Relaxed point defects in BiGeSbO6 (P312)

Each is one defect in a periodic cell, named by the atoms that it adds and removes. Nearby atoms may have rearranged, and its site needn't be the most stable one. Unless it was free, the lattice is the bulk crystal's, which may come from another functional.

Ge in place of one O atom (Bi8Ge9O47Sb8, charge +5, atomic moments summing to 0.7 μB), loosely relaxed in r2SCAN:
72
Lattice="0 0 -10.0328 -5.1385 -8.9001 0 -10.2769 0 0" pbc="T T T"
Bi -12.599 -4.197 -9.989
O -11.19 -7.191 -8.675
O -5.991 -7.048 -8.683
O -3.737 -6.012 -8.669
O -8.702 -6.009 -8.604
O -10.878 -4.472 -8.606
O -8.748 -2.694 -8.629
O -1.076 -1.768 -8.608
O -6.19 -1.742 -8.639
O -8.405 -0.047 -8.62
O -3.183 -0.025 -8.627
O -3.542 -2.716 -8.506
Sb -12.79 -7.46 -7.583
Sb -7.747 -7.38 -7.567
Ge -10.282 -5.942 -7.54
Ge -7.75 -1.478 -7.54
Ge -2.562 -1.419 -7.475
Sb -10.313 -2.976 -7.422
Sb -5.121 -2.757 -7.361
Ge -5.083 -6.06 -7.241
O -4.583 -4.457 -6.576
O -6.935 -8.873 -6.542
O -9.367 -7.205 -6.472
O -11.883 -6.063 -6.53
O -6.724 -6.066 -6.48
O -6.868 -2.841 -6.499
O -7.006 -0.084 -6.513
O -14.384 -7.269 -6.389
O -9.672 -4.512 -6.402
O -1.684 -2.732 -6.374
O -9.286 -1.631 -6.428
O -4.107 -1.497 -6.33
Bi -12.745 -4.438 -4.958
Bi -7.812 -4.432 -4.988
Bi -10.262 -0.075 -4.973
Bi -10.317 -8.768 -4.933
O -5.779 -4.416 -3.656
O -6.135 -7.207 -3.634
O -10.935 -4.492 -3.563
O -8.608 -2.71 -3.617
O -1.014 -1.619 -3.598
O -3.267 -0.047 -3.561
O -11.241 -7.172 -3.488
O -3.567 -6.115 -3.545
O -8.712 -6.036 -3.475
O -3.436 -2.846 -3.5
O -6.1 -1.558 -3.546
O -13.573 -8.889 -3.438
Ge -5.198 -5.901 -2.777
Sb -10.254 -2.936 -2.578
Sb -7.738 -7.435 -2.473
Sb -5.14 -2.937 -2.492
Ge -2.584 -1.467 -2.51
Ge -7.667 -1.431 -2.498
Sb -12.863 -7.372 -2.372
Ge -10.299 -5.941 -2.437
O -6.813 -2.775 -1.458
O -9.369 -7.213 -1.365
O -6.637 -6.053 -1.405
O -11.879 -5.99 -1.357
O -4.524 -4.599 -1.4
O -9.664 -4.446 -1.392
O -1.548 -2.665 -1.395
O -9.226 -1.716 -1.396
O -4.106 -1.681 -1.384
O -1.897 -0.046 -1.438
O -4.356 -7.144 -1.259
O -7.075 -0.017 -1.343
Ge -5.165 -5.936 -0.054
Bi -7.966 -4.245 -0.015
Bi -10.309 -0.376 -0.002
Bi -5.116 -0.014 -0.01

Ge in place of one O atom (Bi8Ge9O47Sb8, charge -1, atomic moments summing to 0.7 μB), relaxed in r2SCAN:
72
Lattice="0 0 -10.0328 -5.1385 -8.9001 0 -10.2769 0 0" pbc="T T T"
Bi -10.288 -8.877 -10.01
Bi -12.702 -4.442 -9.984
Bi -10.284 -0.049 -9.983
Ge -5.603 -4.78 -9.307
O -11.065 -7.217 -8.57
O -13.575 -6.012 -8.608
O -10.787 -4.466 -8.592
O -3.336 -2.785 -8.591
O -3.266 -0.094 -8.582
O -13.511 -8.876 -8.52
O -6.014 -7.526 -8.524
O -8.615 -6.069 -8.547
O -8.601 -2.654 -8.526
O -0.942 -1.624 -8.536
O -6.121 -1.386 -8.494
Sb -5.156 -2.954 -7.581
Sb -7.688 -7.492 -7.52
Sb -12.742 -7.357 -7.516
Ge -10.182 -5.919 -7.482
Ge -2.553 -1.527 -7.5
Sb -10.235 -2.934 -7.435
Ge -7.691 -1.385 -7.437
Ge -5.118 -5.941 -7.32
O -4.139 -1.685 -6.462
O -12.191 -8.861 -6.352
O -14.384 -7.16 -6.407
O -9.333 -7.249 -6.431
O -11.752 -6.026 -6.433
O -9.523 -4.474 -6.427
O -1.631 -2.818 -6.409
O -6.812 -2.69 -6.407
O -9.283 -1.574 -6.368
O -1.976 -0.121 -6.389
O -6.703 -6.243 -6.341
O -4.561 -4.455 -6.275
Bi -5.177 -8.846 -5.006
Bi -2.659 -4.455 -5.023
Bi -7.648 -4.444 -5.018
Bi -5.115 -0.04 -5.03
O -10.991 -4.51 -3.721
O -11.267 -7.29 -3.64
O -6.1 -7.206 -3.592
O -8.756 -6.074 -3.639
O -3.618 -6.149 -3.613
O -5.782 -4.485 -3.591
O -8.63 -2.827 -3.647
O -3.501 -2.704 -3.625
O -6.154 -1.629 -3.576
O -1.004 -1.56 -3.638
O -8.443 -0.11 -3.573
O -3.238 -0.016 -3.577
Ge -10.368 -5.975 -2.628
Sb -10.337 -2.984 -2.641
Sb -12.915 -7.47 -2.512
Sb -7.75 -7.371 -2.503
Ge -5.17 -5.938 -2.524
Sb -5.129 -2.958 -2.514
Ge -7.74 -1.535 -2.52
Ge -2.588 -1.434 -2.512
O -9.843 -4.544 -1.56
O -9.426 -7.199 -1.485
O -11.902 -6.136 -1.497
O -6.775 -6.008 -1.486
O -4.38 -4.504 -1.53
O -6.815 -2.809 -1.46
O -1.668 -2.728 -1.52
O -9.287 -1.782 -1.466
O -4.298 -7.24 -1.44
O -4.156 -1.625 -1.432
O -7.124 -0.091 -1.428
O -1.94 -0.007 -1.421
Bi -8.084 -4.273 -0.047

Ge in place of one Bi atom (Bi7Ge9O48Sb8, charge +1), loosely relaxed in r2SCAN:
72
Lattice="0 0 -10.0328 -5.1385 -8.9001 0 -10.2769 0 0" pbc="T T T"
O -5.958 -7.408 -8.756
O -0.883 -1.463 -8.758
O -8.575 -0.036 -8.759
O -11.199 -7.227 -8.659
O -10.935 -4.491 -8.656
O -3.252 -0.058 -8.651
O -8.688 -6.08 -8.649
O -3.55 -6.047 -8.641
O -5.76 -4.512 -8.626
O -8.605 -2.793 -8.648
O -3.489 -2.74 -8.623
O -6.157 -1.651 -8.618
Sb -12.877 -7.431 -7.632
Sb -7.679 -7.443 -7.632
Ge -10.277 -5.934 -7.553
Ge -5.095 -5.944 -7.584
Sb -10.276 -2.935 -7.629
Ge -7.735 -1.518 -7.584
Ge -2.583 -1.447 -7.582
Sb -5.135 -2.97 -7.516
O -6.684 -6.102 -6.584
O -1.654 -2.741 -6.579
O -7.075 -0.063 -6.586
O -9.335 -7.227 -6.511
O -4.224 -7.242 -6.504
O -11.861 -6.117 -6.502
O -9.639 -4.473 -6.501
O -4.451 -4.509 -6.462
O -6.82 -2.807 -6.474
O -9.289 -1.633 -6.498
O -4.152 -1.602 -6.464
O -1.906 -0.041 -6.495
Bi -10.28 -8.859 -5.026
Bi -12.807 -4.473 -5.028
Bi -7.742 -4.476 -5.023
Bi -10.274 -0.002 -5.024
O -5.825 -4.504 -3.58
O -3.462 -2.796 -3.581
O -6.117 -1.593 -3.57
O -11.222 -7.218 -3.539
O -6.057 -7.233 -3.544
O -8.684 -6.104 -3.527
O -3.594 -6.104 -3.455
O -10.91 -4.472 -3.54
O -8.621 -2.737 -3.452
O -0.98 -1.624 -3.537
O -8.367 -0.041 -3.547
O -3.193 -0.063 -3.448
Ge -10.276 -5.934 -2.488
Ge -5.181 -5.939 -2.463
Sb -5.137 -2.969 -2.525
Ge -2.543 -1.524 -2.465
Ge -7.687 -1.441 -2.462
Sb -12.871 -7.441 -2.413
Sb -7.67 -7.43 -2.406
Sb -10.279 -2.935 -2.411
O -9.353 -7.236 -1.387
O -11.857 -6.088 -1.385
O -6.714 -6.054 -1.391
O -9.623 -4.487 -1.38
O -4.512 -4.512 -1.419
O -1.678 -2.803 -1.404
O -6.789 -2.741 -1.422
O -4.109 -1.66 -1.416
O -7.023 -0.055 -1.391
O -4.316 -7.418 -1.279
O -9.404 -1.449 -1.279
O -1.683 -0.032 -1.273
Bi -7.687 -4.439 -0.005
Bi -2.589 -4.441 -0.002
Bi -5.138 -0.026 -0.004
Ge 0 -0.001 -0.034

Sb in place of one Ge atom (Bi16Ge15O96Sb17, charge +1), relaxed in r2SCAN:
144
Lattice="-7.7077 4.45 -10.0328 7.7077 -4.45 -10.0328 -12.8462 -4.45 0" pbc="T T T"
O -10.927 -4.505 -18.619
O -8.578 -2.785 -18.642
O -6.117 -1.62 -18.624
Sb -10.2 -3.011 -17.558
Sb -5.138 -2.971 -17.552
Ge -7.69 -1.477 -17.561
Ge -2.572 -1.503 -17.556
O -9.585 -4.528 -16.473
O -11.875 -2.816 -16.461
O -6.794 -2.774 -16.484
O -1.657 -2.78 -16.478
O -9.271 -1.633 -16.497
O -4.139 -1.639 -16.477
O 1.002 -1.637 -16.476
O -1.918 -0.055 -16.492
O -7.052 -0.045 -16.479
Bi -7.678 -4.46 -15.04
Bi -0.012 -0.06 -15.011
Bi -10.217 0.025 -15.014
Bi -5.155 -0.023 -15.04
O -8.699 -6.071 -13.606
O -10.944 -4.501 -13.62
O -5.791 -4.501 -13.602
O -0.662 -4.497 -13.609
O -13.749 -2.78 -13.629
O -8.619 -2.774 -13.618
O -3.482 -2.774 -13.606
O 1.653 -2.765 -13.621
O -16.4 -1.612 -13.62
O -11.266 -1.608 -13.626
O -6.133 -1.636 -13.596
O -0.998 -1.63 -13.61
O -8.358 -0.054 -13.619
O -3.228 -0.048 -13.624
O -6.048 1.678 -13.612
Sb -15.406 -2.967 -12.556
Sb -10.283 -2.957 -12.561
Ge -12.846 -1.48 -12.556
Sb -7.706 -7.416 -12.533
Ge -5.141 -5.936 -12.526
Sb -5.134 -2.974 -12.526
Sb 0.006 -2.97 -12.541
Ge -17.976 -1.478 -12.549
Ge -7.708 -1.494 -12.533
Ge -2.581 -1.477 -12.541
Ge 2.568 -1.484 -12.544
Sb -7.703 1.48 -12.541
O -4.241 -7.24 -11.456
O -6.72 -6.07 -11.457
O -1.574 -6.072 -11.462
O -9.628 -4.49 -11.473
O -4.467 -4.503 -11.453
O 0.651 -4.499 -11.46
O -11.936 -2.776 -11.488
O -6.804 -2.791 -11.462
O -1.657 -2.771 -11.472
O 3.477 -2.775 -11.469
O -14.413 -1.634 -11.48
O -9.283 -1.635 -11.47
O -4.142 -1.63 -11.458
O 0.994 -1.628 -11.474
O -7.046 -0.052 -11.47
O -17.323 -0.049 -11.463
O -12.189 -0.049 -11.477
O -1.908 -0.048 -11.476
O -9.361 1.67 -11.472
O -4.219 1.678 -11.486
O -6.701 2.815 -11.463
Bi -7.774 -4.433 -10.073
Bi -2.523 -4.41 -10.071
Bi -7.699 4.386 -10.068
Bi 2.555 -4.458 -10.039
Bi -12.847 -4.441 -10.035
Bi -15.393 -0.021 -10.042
Bi -10.285 -0.003 -10.03
Bi -5.127 0.026 -10.041
O -6.115 -7.259 -8.627
O -8.711 -6.078 -8.58
O -3.5 -6.11 -8.622
O -10.936 -4.494 -8.605
O -0.649 -4.499 -8.606
O 4.451 -4.528 -8.605
O -5.8 -4.426 -8.629
O -13.756 -2.769 -8.604
O -8.627 -2.765 -8.603
O -3.481 -2.763 -8.589
O 1.655 -2.768 -8.6
O -16.409 -1.63 -8.598
O -11.271 -1.623 -8.593
O -6.142 -1.581 -8.605
O -0.99 -1.626 -8.604
O -13.504 -0.049 -8.598
O -8.382 -0.041 -8.595
O -3.219 -0.046 -8.605
O -11.188 1.66 -8.593
O -6.056 1.68 -8.603
O -8.703 2.818 -8.593
Sb -5.141 -5.932 -7.525
Sb -15.411 -2.966 -7.53
Sb -10.278 -2.966 -7.524
Sb 0.002 -2.967 -7.529
Sb 5.064 -3.009 -7.521
Sb -5.139 -2.881 -7.528
Ge -12.847 -1.483 -7.525
Ge -7.725 -1.472 -7.528
Ge -2.553 -1.471 -7.526
Ge 2.551 -1.474 -7.521
Sb -7.706 1.482 -7.52
Ge -5.135 2.948 -7.521
O -11.938 -2.778 -6.456
O -6.799 -2.767 -6.469
O -1.654 -2.773 -6.457
O -14.418 -1.631 -6.451
O 0.982 -1.62 -6.454
O -1.893 -0.042 -6.456
O -4.226 1.657 -6.458
O -6.775 -6.115 -6.419
O -9.627 -4.496 -6.445
O -4.479 -4.425 -6.423
O 3.436 -2.79 -6.444
O -9.285 -1.632 -6.444
O -4.129 -1.591 -6.444
O -12.188 -0.053 -6.444
O -7.053 -0.049 -6.448
Bi -12.848 -4.442 -5.019
Bi -7.755 -4.402 -4.976
Bi -10.286 -0.003 -5.014
Bi -5.139 0.016 -5.01
O -10.933 -4.494 -3.579
O -5.81 -4.495 -3.592
O -13.76 -2.77 -3.572
O -8.632 -2.768 -3.576
O -3.473 -2.777 -3.587
O -11.272 -1.626 -3.562
O -6.136 -1.624 -3.579
O -0.989 -1.629 -3.577
O -3.226 -0.047 -3.577
Sb -10.288 -2.967 -2.489
Sb -5.139 -2.969 -2.516
Ge -7.708 -1.482 -2.506
Ge -2.567 -1.485 -2.508
O -6.8 -2.781 -1.443
O -4.142 -1.632 -1.44
O -1.901 -0.054 -1.429

Ge in place of one Sb atom (Bi16Ge17O96Sb15, charge -1), relaxed in r2SCAN:
144
Lattice="-7.7077 4.45 -10.0328 7.7077 -4.45 -10.0328 -12.8462 -4.45 0" pbc="T T T"
Bi -12.769 -4.426 -20.018
O -10.926 -4.428 -18.607
O -8.685 -2.796 -18.603
O -6.166 -1.64 -18.621
Ge -10.276 -2.967 -17.558
Sb -5.151 -2.963 -17.554
Ge -7.777 -1.523 -17.553
Ge -2.57 -1.482 -17.562
O -9.629 -4.43 -16.512
O -11.872 -2.805 -16.517
O -6.811 -2.79 -16.478
O -1.66 -2.783 -16.501
O -9.337 -1.673 -16.509
O -4.147 -1.624 -16.485
O 0.995 -1.615 -16.479
O -7.075 -0.071 -16.481
O -1.899 -0.049 -16.49
Bi -12.79 -4.398 -15.098
Bi -7.788 -4.435 -15.097
Bi -2.569 -4.439 -15.054
Bi -10.259 -0.078 -15.097
Bi -5.145 -0.002 -15.049
O -8.706 -6.088 -13.596
O -10.924 -4.502 -13.603
O -5.803 -4.493 -13.62
O -0.659 -4.497 -13.626
O -13.758 -2.766 -13.611
O -8.628 -2.764 -13.608
O -3.484 -2.769 -13.625
O 1.655 -2.777 -13.604
O -16.408 -1.623 -13.611
O -11.276 -1.637 -13.597
O -6.13 -1.618 -13.608
O -0.993 -1.614 -13.609
O -8.358 -0.051 -13.61
O -3.24 -0.043 -13.607
O -6.051 1.675 -13.621
Ge -5.142 -5.925 -12.556
Sb -15.41 -2.963 -12.535
Sb -10.276 -2.971 -12.524
Sb -5.139 -2.973 -12.547
Sb -0.015 -2.958 -12.541
Sb 5.141 -2.978 -12.529
Ge -12.855 -1.484 -12.527
Ge -7.707 -1.48 -12.536
Ge -2.567 -1.484 -12.541
Ge 2.571 -1.493 -12.527
Sb -7.705 1.482 -12.541
Ge -5.14 2.965 -12.546
O -4.22 -7.217 -11.485
O -6.71 -6.079 -11.468
O -1.563 -6.088 -11.48
O -9.609 -4.503 -11.453
O -4.483 -4.502 -11.471
O 0.663 -4.494 -11.478
O -11.938 -2.783 -11.458
O -6.799 -2.779 -11.471
O -1.668 -2.783 -11.473
O 3.477 -2.791 -11.455
O -14.426 -1.628 -11.462
O -9.281 -1.626 -11.458
O -4.152 -1.622 -11.476
O 0.996 -1.63 -11.456
O -17.336 -0.046 -11.474
O -12.18 -0.045 -11.467
O -7.045 -0.047 -11.461
O -1.913 -0.048 -11.457
O -9.367 1.666 -11.473
O -4.233 1.668 -11.474
O -6.705 2.815 -11.472
Bi -7.684 -4.456 -10.031
Bi -2.586 -4.524 -9.984
Bi 2.556 -4.467 -10.03
Bi -10.28 0.009 -10.033
Bi -5.14 0.007 -10.033
Bi -0.01 -0.005 -10.028
Bi -15.469 0.062 -9.985
O -6.039 -7.23 -8.609
O -8.693 -6.067 -8.589
O -3.507 -6.116 -8.566
O -10.937 -4.502 -8.594
O -5.766 -4.519 -8.596
O -0.672 -4.503 -8.604
O 4.472 -4.494 -8.595
O -13.76 -2.777 -8.592
O -8.618 -2.773 -8.6
O -3.475 -2.781 -8.592
O 1.661 -2.784 -8.593
O -16.405 -1.607 -8.604
O -11.269 -1.623 -8.593
O -6.126 -1.634 -8.595
O -0.988 -1.621 -8.581
O -13.516 -0.046 -8.595
O -8.354 -0.043 -8.604
O -3.236 -0.046 -8.597
O -11.201 1.684 -8.602
O -6.045 1.713 -8.601
O -8.696 2.833 -8.595
Sb -7.694 -7.414 -7.529
Ge -5.069 -5.973 -7.525
Sb -15.425 -2.957 -7.528
Sb -10.274 -2.968 -7.525
Sb -5.133 -2.98 -7.521
Sb -0.001 -2.981 -7.522
Ge -12.85 -1.48 -7.525
Ge -7.702 -1.481 -7.529
Ge -2.571 -1.483 -7.52
Ge 2.57 -1.488 -7.521
Ge -17.985 -1.402 -7.529
Sb -7.695 1.492 -7.528
O -6.677 -6.096 -6.454
O -11.937 -2.779 -6.456
O -6.8 -2.788 -6.46
O -1.663 -2.786 -6.455
O 3.49 -2.778 -6.454
O -14.426 -1.621 -6.454
O -9.277 -1.626 -6.456
O -4.148 -1.625 -6.454
O -12.183 -0.045 -6.456
O -7.036 -0.046 -6.456
O -4.232 1.711 -6.461
O -9.615 -4.5 -6.449
O -4.465 -4.505 -6.44
O 0.998 -1.643 -6.445
O -1.921 -0.041 -6.447
Bi -7.69 -4.468 -5.019
Bi -5.13 0.02 -5.019
Bi -0.009 -0.002 -5.016
O -10.94 -4.499 -3.592
O -5.798 -4.499 -3.582
O -13.758 -2.779 -3.582
O -8.612 -2.776 -3.597
O -3.474 -2.776 -3.578
O -11.266 -1.62 -3.592
O -6.122 -1.616 -3.595
O -0.987 -1.622 -3.576
O -3.231 -0.049 -3.587
Sb -10.272 -2.965 -2.526
Sb -5.127 -2.962 -2.52
Ge -7.699 -1.48 -2.523
Ge -2.569 -1.483 -2.508
O -6.788 -2.766 -1.454
O -4.143 -1.627 -1.43
O -1.903 -0.053 -1.439
